Relaxed structures from a DFT study of these cases:
- a Ga vacancy near the interface of amorphous Al2O3 on amorphous InGaZnO4
- a Ga vacancy with added H near the interface of amorphous Al2O3 on amorphous InGaZnO4

They can include metastable forms and reference structures, such as a clean host or a free molecule. Learned potentials proposed many of the starting structures, and made any amorphous part.

A periodic cell (Al52Ga19In20O158Zn20, charge -3), relaxed in HSE06:
269
Lattice="11 0 0 0 11 0 0 0 25.6374" pbc="T T T"
Ga 8.367 3.721 0.198
O 0.286 9.874 0.244
O 7.594 9.44 0.265
In 2.61 3.923 0.481
Zn 6.802 0.171 0.605
Zn 3.641 0.488 0.681
O 5.747 7.145 0.719
O 8.982 5.317 1.027
Ga 5.704 5.254 1.102
In 10.954 6.092 1.114
In 3.602 7.487 1.105
O 1.39 7.658 1.132
In 9.418 9.044 1.115
O 5.84 3.198 1.189
O 3.848 5.365 1.312
O 3.044 2.185 1.607
O 9.073 2.683 1.563
Zn 10.985 2.838 1.591
O 3.355 9.712 1.57
O 0.397 0.919 1.698
Zn 1.488 9.594 1.834
O 5.536 0.318 2.101
O 0.877 4.445 2.184
Ga 5.814 2.05 2.576
O 9.677 7.466 2.555
O 8.862 10.442 2.642
O 6.394 5.529 2.912
Zn 8.435 5.721 2.855
Ga 10.429 0.262 3.1
O 4.348 7.678 3.125
Ga 2.868 1.979 3.406
In 4.376 9.867 3.426
Zn 8.807 2.799 3.468
O 0.46 9.677 3.504
O 1.151 6.706 3.74
O 7.163 1.877 3.808
O 4.616 2.626 3.893
Ga 1.327 4.839 3.948
Zn 5.017 4.639 4.045
Ga 10.791 7.92 3.971
O 2.937 0.285 4.051
O 9.201 4.519 4.214
O 6.217 9.407 4.241
O 1.658 2.948 4.343
In 6.081 7.346 4.33
O 10.061 1.493 4.366
Zn 2.964 7.091 4.379
In 7.633 10.899 4.465
O 3.204 5.128 4.577
Zn 1.693 10.103 5.015
O 7.887 6.935 5.202
O 3.104 8.818 5.202
Ga 5.62 2.313 5.582
Zn 0.008 2.685 5.619
O 6.139 4.102 5.602
O 0.744 4.816 5.804
O 10.658 8.064 5.757
O 8.872 10.158 5.946
O 6.416 0.755 6.018
In 8.335 5.004 5.982
O 5.047 6.806 6.125
In 2.647 3.916 6.268
O 3.973 2.251 6.537
Zn 0.343 6.476 6.687
O 0.943 10.619 6.74
In 8.676 8.216 6.793
Zn 2.609 0.775 7.143
O 9.595 2.434 7.096
O 1.351 2.47 7.106
In 3.973 8.289 7.069
In 9.88 0.314 7.349
Zn 5.703 5.323 7.302
O 9.507 6.232 7.388
O 4.055 10.344 7.477
O 1.851 7.54 7.618
O 7.503 4.492 7.801
Ga 0.885 9.106 7.823
O 3.865 4.472 7.938
In 6.169 10.799 7.852
O 6.922 8.751 7.968
O 10.135 8.918 8.426
O 8.13 0.334 8.546
O 5.966 2.116 8.482
Ga 4.191 2.589 8.466
In 8.001 2.555 8.571
In 0.206 2.959 8.782
O 3.026 1.212 9.048
Zn 8.698 5.484 9.032
O 10.715 0.977 9.24
O 4.214 8.35 9.19
O 5.759 5.985 9.26
O 1.811 9.672 9.374
Ga 3.716 10.201 9.543
O 9.457 3.752 9.668
Ga 4.188 5.186 9.688
Zn 2.291 7.655 9.72
In 6.237 7.931 9.881
O 5.384 10.938 9.867
Zn 1.357 0.475 10.028
O 1.6 3.92 9.963
Ga 10.006 8.034 10.096
O 8.44 7.015 10.191
O 4.356 3.379 10.281
O 0.474 7.012 10.424
Zn 5.768 1.8 10.563
In 8.261 10.744 10.56
O 7.777 1.771 10.734
O 3.112 6.228 10.697
Ga 2.763 3.078 11.26
O 6.871 9.385 11.282
O 9.821 9.501 11.256
O 3.433 9.825 11.527
O 1.956 1.469 11.557
In 1.104 5.335 11.559
In 9.224 2.887 11.716
Zn 7.844 6.384 12.027
Zn 5.255 10.468 12.082
O 5.094 1.451 12.333
O 0.038 3.607 12.295
O 5.913 6.986 12.291
O 8.281 4.605 12.409
O 2.87 4.41 12.509
Zn 4.053 6.085 12.563
O 10.054 1.094 12.748
Ga 2.366 9.161 12.877
Ga 0.887 1.25 12.993
Ga 9.818 9.017 13.064
O 8.381 7.854 13.263
O 0.586 8.336 13.306
O 3.313 7.694 13.441
O 0.482 5.645 13.594
Ga 6.555 8.251 13.569
Ga 5.844 2.318 13.698
O 1.662 10.696 13.747
O 7.72 2.271 13.75
O 6.182 10.061 13.903
O 5.976 4.135 13.97
Al 7.877 4.109 14.043
Al 0.159 3.978 14.095
O 1.018 2.413 14.361
Al 0.627 7.045 14.567
O 9.626 10.066 14.56
In 9.3 1.208 14.764
O 9.515 3.68 14.832
O 7.611 5.578 15.065
O 4.032 5.705 15.163
Al 3.634 7.477 15.217
O 5.759 7.5 15.184
O 5.361 1.516 15.341
Al 5.769 5.427 15.266
O 3.197 9.311 15.448
Al 6.249 10.942 15.449
Al 1.844 10.451 15.482
O 1.959 6.808 15.644
O 10.206 7.311 15.573
O 3.102 3.374 15.875
O 0.736 4.256 15.985
Al 2.505 5.072 16.006
Al 9.841 9.035 15.986
O 7.835 0.419 16.116
Al 1.475 2.494 16.111
Al 8.62 6.59 16.146
O 2.243 0.901 16.337
O 8.206 8.37 16.349
Al 4.635 2.778 16.446
O 0.497 9.693 16.387
O 10.568 1.886 16.535
O 5.629 9.8 16.636
Al 9.861 3.6 16.681
O 5.755 4.175 16.67
Al 6.479 8.175 16.867
Al 3.987 9.397 17.026
O 8.088 2.92 17.22
O 9.086 5.194 17.188
O 4.064 7.659 17.222
O 6.929 6.425 17.374
Al 7.301 4.524 17.518
Al 7.917 1.238 17.693
O 2.536 5.278 17.8
O 4.314 1.958 17.95
O 2.85 10.184 17.998
O 1.597 2.587 18.056
Al 1.063 9.607 18.114
Al 2.68 1.034 18.202
Al 2.866 6.931 18.328
O 10.389 3.539 18.496
O 1.434 7.934 18.506
O 6.508 0.617 18.57
Al 10.907 1.801 18.604
O 6.757 8.565 18.638
O 10.289 9.132 18.635
O 9.3 0.821 18.741
Al 1.238 4.325 18.653
O 0.889 0.243 18.849
O 0.199 5.738 19.029
Al 7.298 6.902 19.116
Al 9.491 5.067 19.209
O 7.523 4.797 19.291
O 9.033 6.877 19.326
Al 10.781 7.462 19.278
Al 5.157 1.571 19.485
Al 6.386 10.086 19.599
Al 9.456 10.301 19.658
O 3.552 6.765 19.947
O 4.738 9.392 19.925
O 3.427 0.937 19.957
O 2.01 4.21 20.322
O 6.059 6.501 20.348
O 0.483 1.945 20.449
O 5.983 2.962 20.379
O 7.949 9.984 20.463
Al 0.936 0.224 20.738
Al 6.24 4.748 20.742
O 2.023 9.758 20.847
O 5.819 0.518 20.893
O 9.76 4.698 20.95
Al 4.94 7.846 20.856
Al 3.7 10.434 20.907
Al 3.002 5.51 21.037
O 0.137 7.537 21.011
O 10.373 10.472 21.12
Al 1.367 3.013 21.466
Al 6.616 1.892 21.709
O 4.428 4.658 21.67
Al 0.055 5.805 21.754
Al 1.688 8.156 21.795
O 6.2 8.633 21.942
O 1.819 6.256 22.102
O 3.576 8.189 22.07
Al 7.63 9.546 22.142
O 8.28 2.323 22.26
O 7.226 4.875 22.302
Al 8.915 4.191 22.436
O 1.045 0.452 22.547
O 2.743 2.457 22.512
O 0.474 3.973 22.608
O 3.927 10.914 22.686
Al 4.177 3.417 22.907
Al 10.634 10.207 22.88
O 9.832 5.992 23.044
O 9.115 9.034 22.978
O 7.169 0.042 23.147
O 5.664 2.477 23.086
Al 2.533 0.836 23.3
O 0.802 8.846 23.296
Al 6.611 5.75 23.731
O 5.065 6.448 23.724
Al 4.179 7.914 23.678
Al 5.415 10.765 23.655
Al 8.462 1.321 23.756
Al 9.301 7.451 23.781
O 9.975 0.443 24.153
O 9.342 3.682 24.189
Al 0.12 3.884 24.296
O 7.624 7.129 24.262
O 5.315 9.148 24.411
O 4.089 3.487 24.673
O 2.838 7.989 24.794
O 2.193 0.492 24.958
Al 5.748 2.662 24.999
Al 1.064 8.365 25.03
O 5.194 0.829 25.08
O 7.512 1.921 25.144
O 6.697 4.559 25.094
O 1.034 5.068 25.213
O 10.283 7.648 25.247
Al 6.562 8.179 25.232
O 0.569 2.511 25.296
Al 0.467 0.697 25.471

A periodic cell (Al52Ga19HIn20O158Zn20, charge -2), relaxed in r2SCAN:
270
Lattice="11 0 0 0 11 0 0 0 25.6374" pbc="T T T"
O 7.594 9.487 0.234
Ga 8.294 3.746 0.301
O 0.301 9.916 0.251
In 2.577 3.934 0.492
Zn 6.875 0.241 0.618
Zn 3.641 0.504 0.7
O 5.721 7.179 0.657
Ga 5.697 5.289 1.093
O 8.962 5.331 1.058
In 3.581 7.503 1.099
O 1.39 7.698 1.119
In 9.425 9.086 1.105
O 5.881 3.223 1.177
In 10.95 6.129 1.154
O 3.841 5.38 1.304
O 3.359 9.73 1.547
O 3.086 2.196 1.608
O 9.066 2.658 1.589
O 0.416 0.957 1.744
Zn 10.969 2.869 1.655
Zn 1.494 9.618 1.861
O 5.582 0.315 2.114
O 0.904 4.455 2.181
O 9.688 7.49 2.543
Ga 5.795 2.068 2.563
O 8.854 10.503 2.6
O 6.391 5.544 2.878
Zn 8.436 5.777 2.928
Ga 10.435 0.271 3.137
O 4.335 7.688 3.114
Ga 2.861 1.977 3.403
In 4.369 9.873 3.425
Zn 8.814 2.806 3.505
O 0.459 9.683 3.526
O 1.154 6.697 3.711
O 7.147 1.916 3.807
O 4.604 2.63 3.888
O 2.913 0.278 4.034
Zn 5.002 4.658 4.009
Ga 1.338 4.835 3.972
Ga 10.801 7.916 3.978
O 9.251 4.515 4.222
O 1.64 2.937 4.334
In 6.069 7.351 4.323
O 6.189 9.429 4.306
O 10.046 1.471 4.439
Zn 2.964 7.085 4.392
In 7.622 10.918 4.429
O 3.2 5.122 4.562
O 7.928 6.903 5.071
Zn 1.695 10.128 5.056
O 3.089 8.821 5.205
Ga 5.664 2.321 5.55
O 6.16 4.128 5.528
Zn 0.06 2.726 5.624
O 0.767 4.779 5.847
O 10.672 7.996 5.763
O 8.932 10.108 5.816
In 8.25 4.967 5.962
O 6.598 0.854 6.09
O 5.03 6.788 6.095
In 2.714 3.871 6.304
O 4.071 2.18 6.557
Zn 0.298 6.418 6.739
In 8.712 8.191 6.718
O 0.972 10.597 6.79
O 1.414 2.38 7.13
O 9.668 2.473 7.105
In 3.946 8.256 7.068
In 9.931 0.341 7.152
Zn 2.75 0.76 7.232
Zn 5.576 5.307 7.332
O 9.408 6.2 7.4
O 1.817 7.504 7.627
O 4.137 10.293 7.567
O 7.396 4.382 7.776
O 6.942 8.74 7.811
O 3.908 4.424 7.91
Ga 0.903 9.101 7.918
In 6.265 10.783 7.862
O 10.127 8.893 8.432
O 8.306 0.328 8.511
In 7.979 2.517 8.538
Ga 4.283 2.693 8.568
O 5.959 1.877 8.669
In 0.179 3.003 8.734
Zn 8.454 5.502 9.022
O 3.249 1.179 9.157
O 5.886 6.05 9.17
O 4.151 8.193 9.206
O 10.835 0.942 9.268
O 1.86 9.657 9.422
O 9.407 3.815 9.635
Zn 2.282 7.375 9.644
In 6.252 8.065 9.703
Ga 3.791 10.026 9.667
Zn 1.569 0.506 10.013
O 1.558 3.832 9.976
Ga 9.931 7.932 10.047
O 5.678 10.366 9.984
O 8.26 7.083 10.194
O 0.384 6.893 10.339
O 4.47 3.429 10.37
Ga 4.702 5.332 10.373
In 9.263 0.204 10.475
Zn 5.912 1.408 10.598
O 7.859 1.768 10.681
O 3.032 6.063 10.765
Ga 2.822 3.076 11.199
O 9.727 9.357 11.245
In 1.079 5.28 11.548
O 2.05 1.468 11.575
O 3.385 9.856 11.63
In 9.137 3.045 11.687
O 5.575 5.84 11.938
Zn 7.48 6.349 11.984
O 5.872 8.466 12.063
H 5.061 7.921 12.175
O 5.174 1.357 12.343
O 10.978 3.571 12.326
O 10.043 0.993 12.403
Zn 5.037 10.417 12.448
O 8.308 4.731 12.494
O 2.692 4.182 12.653
Ga 0.846 1.258 12.888
Zn 3.847 5.705 12.924
Ga 9.836 8.956 13.053
Ga 2.414 9.139 13.093
O 8.313 7.835 13.199
O 3.413 7.557 13.357
O 0.577 8.306 13.351
O 0.442 5.646 13.596
Ga 5.946 2.22 13.713
O 7.829 2.266 13.693
O 1.508 10.741 13.73
Ga 6.717 8.47 13.839
Al 0.084 3.99 14.103
O 6.011 4.015 14.107
Al 7.875 4.143 14.082
O 6.299 10.246 14.061
O 0.665 2.273 14.389
O 9.539 10.063 14.505
Al 0.6 7.028 14.599
In 9.364 1.194 14.749
O 9.455 3.75 14.907
O 3.123 9.313 15.049
O 7.556 5.634 15.076
O 4.045 5.728 15.145
Al 3.657 7.577 15.202
O 5.737 7.58 15.187
Al 5.759 5.379 15.305
O 5.385 1.541 15.386
Al 1.884 10.475 15.458
O 1.973 6.824 15.641
O 10.175 7.327 15.607
Al 6.234 10.994 15.66
O 3.067 3.376 15.789
O 0.737 4.267 15.919
Al 2.482 5.072 15.962
Al 9.806 9.075 15.977
Al 1.399 2.51 16.07
O 7.876 0.427 16.198
Al 8.595 6.6 16.164
O 2.214 0.968 16.274
O 8.143 8.396 16.294
O 0.458 9.737 16.323
Al 4.593 2.803 16.419
O 10.511 1.913 16.603
Al 9.763 3.595 16.724
O 5.685 4.21 16.744
O 5.554 9.789 16.753
Al 6.46 8.18 16.891
O 9.03 5.211 17.222
O 4.006 7.703 17.248
O 8.022 2.94 17.266
O 6.889 6.444 17.405
Al 7.242 4.535 17.574
Al 7.904 1.257 17.766
O 2.513 5.249 17.76
Al 4.212 9.354 17.808
O 2.76 10.21 17.777
O 4.292 1.964 17.918
O 1.57 2.616 18.029
Al 1.01 9.635 18.029
Al 2.637 1.064 18.123
Al 2.761 6.907 18.262
O 10.366 3.574 18.511
O 1.398 7.986 18.496
O 6.491 0.591 18.615
Al 10.892 1.829 18.601
Al 1.198 4.34 18.634
O 10.226 9.152 18.568
O 6.732 8.552 18.689
O 0.861 0.246 18.818
O 9.302 0.891 18.785
O 0.176 5.791 18.937
Al 9.487 5.101 19.202
Al 7.264 6.876 19.165
O 7.499 4.798 19.334
Al 10.747 7.498 19.266
O 8.999 6.901 19.361
Al 5.126 1.567 19.456
O 4.568 9.392 19.621
Al 9.5 10.361 19.643
Al 6.394 10.024 19.75
O 3.337 0.952 19.891
O 3.48 6.769 19.89
O 1.941 4.254 20.319
O 5.982 6.447 20.342
O 0.473 1.959 20.433
O 6.009 2.851 20.43
O 8.005 10.188 20.48
Al 0.987 0.243 20.707
Al 4.858 7.81 20.711
Al 6.201 4.676 20.757
O 2.08 9.793 20.846
O 5.588 0.404 20.854
O 9.794 4.746 20.937
Al 3.762 10.524 20.909
Al 2.981 5.516 21.024
O 0.141 7.54 21.001
O 10.447 10.432 21.09
Al 1.337 3.029 21.463
O 6.202 8.821 21.465
O 4.407 4.622 21.614
Al 6.615 1.706 21.795
Al 0.071 5.829 21.792
Al 1.689 8.209 21.773
O 3.625 8.231 22
O 1.843 6.296 22.126
Al 7.612 9.64 22.109
O 8.291 2.362 22.23
O 7.221 4.889 22.289
Al 8.901 4.216 22.378
O 1.031 0.504 22.532
O 2.726 2.486 22.498
O 0.462 3.994 22.626
O 3.881 10.942 22.722
Al 4.168 3.424 22.901
Al 10.631 10.274 22.871
O 7.005 0.126 22.978
O 9.072 9.097 22.977
O 5.645 2.471 23.094
O 9.813 5.979 23.081
Al 2.503 0.88 23.313
O 0.786 8.887 23.281
O 5.045 6.438 23.61
Al 4.157 7.901 23.632
Al 6.601 5.767 23.708
Al 5.365 10.818 23.687
Al 9.291 7.49 23.765
Al 8.725 1.734 23.854
O 10.02 0.542 24.179
O 9.333 3.555 24.186
O 7.595 7.176 24.197
O 5.375 9.126 24.248
Al 0.121 3.928 24.321
O 4.076 3.509 24.671
O 2.837 8.028 24.757
O 2.193 0.539 24.975
Al 5.729 2.672 24.994
Al 1.058 8.402 25.02
O 5.195 0.843 25.124
O 7.512 1.958 25.15
O 6.699 4.601 25.08
O 1.007 5.145 25.208
O 10.268 7.686 25.235
Al 6.572 8.226 25.211
O 0.597 2.573 25.344
Al 0.486 0.741 25.519

A periodic cell (Al52Ga19HIn20O158Zn20, charge -2), relaxed in r2SCAN:
270
Lattice="11 0 0 0 11 0 0 0 25.6374" pbc="T T T"
O 7.592 9.484 0.237
Ga 8.295 3.737 0.291
O 0.297 9.916 0.252
In 2.579 3.939 0.486
Zn 6.867 0.233 0.625
Zn 3.633 0.51 0.706
O 5.731 7.178 0.655
O 8.974 5.325 1.034
Ga 5.7 5.29 1.083
In 10.955 6.135 1.139
In 3.595 7.514 1.088
O 1.399 7.7 1.112
In 9.424 9.089 1.1
O 5.879 3.228 1.173
O 3.845 5.388 1.298
O 3.084 2.201 1.614
O 9.063 2.663 1.596
Zn 10.967 2.877 1.646
O 3.354 9.744 1.566
O 0.41 0.965 1.741
Zn 1.49 9.614 1.855
O 5.588 0.317 2.131
O 0.905 4.464 2.166
O 9.675 7.49 2.536
Ga 5.797 2.076 2.558
O 8.851 10.507 2.602
O 6.413 5.552 2.869
Zn 8.451 5.759 2.894
Ga 10.43 0.285 3.131
O 4.361 7.7 3.097
Ga 2.867 1.994 3.411
In 4.364 9.887 3.442
Zn 8.817 2.817 3.512
O 0.446 9.689 3.511
O 1.142 6.716 3.69
O 7.15 1.931 3.803
O 4.613 2.654 3.879
Ga 1.34 4.858 3.949
Zn 5.025 4.675 4.012
Ga 10.778 7.922 3.975
O 2.917 0.304 4.079
O 9.268 4.531 4.217
O 1.639 2.966 4.322
Zn 2.965 7.098 4.335
In 6.103 7.361 4.296
O 6.186 9.44 4.323
O 10.048 1.472 4.45
In 7.624 10.923 4.419
O 3.212 5.147 4.527
Zn 1.672 10.105 5.037
O 7.947 6.945 5.103
O 3.084 8.819 5.171
Ga 5.696 2.345 5.533
O 6.194 4.148 5.525
Zn 0.055 2.782 5.601
O 0.784 4.832 5.828
O 10.685 8.048 5.76
O 8.909 10.127 5.848
In 8.276 5.006 5.962
O 6.617 0.872 6.072
O 5.069 6.793 6.072
In 2.726 3.938 6.28
O 4.077 2.238 6.512
Zn 0.33 6.474 6.724
In 8.726 8.217 6.769
O 0.982 10.634 6.772
In 3.984 8.261 7.014
In 9.944 0.394 7.121
Zn 2.729 0.838 7.079
O 1.417 2.443 7.098
O 9.678 2.521 7.085
Zn 5.61 5.347 7.352
O 9.457 6.228 7.394
O 4.182 10.35 7.383
O 1.846 7.56 7.619
O 7.43 4.446 7.786
O 3.918 4.467 7.891
O 6.978 8.774 7.926
Ga 0.93 9.155 7.934
In 6.346 10.819 7.853
O 8.341 0.37 8.509
In 8.015 2.567 8.537
Ga 4.299 2.729 8.503
O 10.173 8.911 8.468
O 5.993 1.958 8.59
In 0.214 3.046 8.726
O 3.23 1.202 9.039
Zn 8.522 5.531 9.023
O 4.166 8.318 9.148
O 5.872 6.1 9.179
O 10.833 0.984 9.254
Ga 3.814 10.222 9.295
O 1.932 9.764 9.397
O 9.458 3.837 9.629
Zn 2.355 7.387 9.605
In 6.245 8.08 9.825
O 5.544 10.582 9.94
Zn 1.558 0.59 9.988
O 1.616 3.805 9.996
Ga 9.987 7.931 10.081
O 8.345 7.048 10.217
O 4.509 3.405 10.343
Ga 4.755 5.328 10.405
O 0.475 6.927 10.361
In 9.274 0.208 10.48
Zn 5.895 1.588 10.57
O 7.874 1.802 10.669
O 3.097 6.098 10.751
Ga 2.872 3.05 11.222
O 9.746 9.361 11.273
O 2.136 1.405 11.599
In 1.167 5.298 11.574
In 9.194 3.048 11.679
H 3.818 8.731 11.653
O 3.416 9.608 11.802
O 6.084 8.651 11.869
O 5.641 5.829 11.956
Zn 7.545 6.345 11.999
Zn 5.269 10.422 12.232
O 5.166 1.357 12.322
O 0.036 3.584 12.315
O 10.084 1.014 12.377
O 8.319 4.691 12.502
O 2.781 4.193 12.634
Ga 0.883 1.24 12.902
Zn 3.935 5.731 12.946
Ga 9.786 8.917 13.081
O 8.315 7.766 13.27
Ga 2.33 9.074 13.293
O 0.527 8.282 13.428
O 3.269 7.462 13.457
O 0.51 5.617 13.632
Ga 5.927 2.179 13.727
O 7.813 2.224 13.709
Ga 6.621 8.437 13.675
O 1.509 10.733 13.792
Al 0.1 3.969 14.105
O 5.996 3.981 14.107
Al 7.867 4.098 14.083
O 6.302 10.218 14.053
O 0.728 2.283 14.383
O 9.537 10.057 14.515
Al 0.607 6.986 14.66
In 9.334 1.173 14.78
O 9.467 3.709 14.891
O 7.554 5.574 15.097
O 5.725 7.563 15.142
O 3.069 9.259 15.133
O 4.042 5.691 15.202
Al 5.758 5.337 15.32
Al 3.648 7.523 15.266
O 5.368 1.503 15.397
Al 1.866 10.463 15.536
O 10.169 7.296 15.636
Al 6.226 10.95 15.642
O 1.954 6.786 15.745
O 3.055 3.348 15.813
O 0.713 4.239 15.965
Al 2.478 5.038 16.007
Al 9.79 9.05 15.978
Al 1.394 2.489 16.09
O 7.858 0.395 16.212
Al 8.581 6.579 16.166
O 2.217 0.958 16.311
O 8.15 8.372 16.332
Al 4.583 2.765 16.434
O 0.427 9.726 16.364
O 10.518 1.887 16.596
Al 9.785 3.584 16.718
O 5.534 9.764 16.749
O 5.685 4.161 16.754
Al 6.451 8.162 16.859
O 9.027 5.188 17.226
O 8.034 2.912 17.254
O 4.007 7.673 17.266
O 6.869 6.418 17.391
Al 7.246 4.502 17.564
Al 7.892 1.235 17.77
O 2.519 5.206 17.803
Al 4.204 9.33 17.816
O 2.742 10.181 17.793
O 4.279 1.936 17.939
O 1.557 2.592 18.055
Al 0.99 9.607 18.068
Al 2.625 1.043 18.153
Al 2.744 6.88 18.266
O 10.355 3.549 18.519
O 1.387 7.958 18.521
O 6.482 0.572 18.628
Al 10.881 1.809 18.616
O 10.224 9.131 18.617
Al 1.187 4.314 18.655
O 6.709 8.531 18.682
O 0.852 0.229 18.84
O 9.293 0.872 18.79
O 0.166 5.766 18.959
Al 7.248 6.86 19.147
Al 9.472 5.077 19.205
O 7.49 4.767 19.327
Al 10.73 7.472 19.285
O 8.982 6.875 19.362
Al 5.116 1.542 19.471
O 4.559 9.376 19.629
Al 6.386 10.002 19.747
Al 9.491 10.349 19.66
O 3.324 0.928 19.917
O 3.473 6.755 19.898
O 1.936 4.235 20.337
O 5.976 6.426 20.335
O 5.998 2.83 20.439
O 0.46 1.945 20.451
O 7.992 10.167 20.486
Al 0.977 0.231 20.724
Al 6.197 4.657 20.749
Al 4.854 7.79 20.707
O 5.582 0.381 20.868
O 9.78 4.728 20.945
O 2.061 9.774 20.855
Al 3.75 10.491 20.925
Al 2.977 5.501 21.028
O 0.12 7.519 21.02
O 10.43 10.435 21.111
Al 1.334 3.011 21.475
O 6.196 8.795 21.474
O 4.404 4.61 21.619
Al 6.609 1.688 21.796
Al 0.066 5.805 21.796
Al 1.677 8.19 21.774
O 3.622 8.231 21.996
O 1.84 6.287 22.13
Al 7.604 9.622 22.114
O 8.282 2.346 22.231
O 7.212 4.874 22.288
Al 8.887 4.195 22.379
O 1.027 0.491 22.548
O 2.723 2.471 22.509
O 0.462 3.986 22.629
O 3.874 10.926 22.736
Al 4.167 3.409 22.901
Al 10.623 10.263 22.882
O 7.009 0.115 22.988
O 9.067 9.086 22.986
O 5.639 2.448 23.1
O 9.815 5.958 23.095
Al 2.5 0.868 23.322
O 0.78 8.876 23.285
O 5.043 6.44 23.613
Al 4.162 7.907 23.625
Al 6.597 5.762 23.701
Al 5.364 10.817 23.692
Al 9.294 7.477 23.764
Al 8.713 1.715 23.853
O 10.012 0.533 24.19
O 9.327 3.538 24.184
O 7.597 7.167 24.193
Al 0.113 3.931 24.319
O 5.38 9.125 24.25
O 4.078 3.506 24.672
O 2.845 8.043 24.756
O 2.188 0.539 24.986
Al 5.727 2.667 24.995
Al 1.062 8.404 25.017
O 5.192 0.836 25.136
O 6.699 4.597 25.075
O 7.508 1.952 25.156
O 1.012 5.146 25.198
O 10.269 7.685 25.237
Al 6.578 8.221 25.205
O 0.592 2.576 25.342
Al 0.479 0.743 25.517
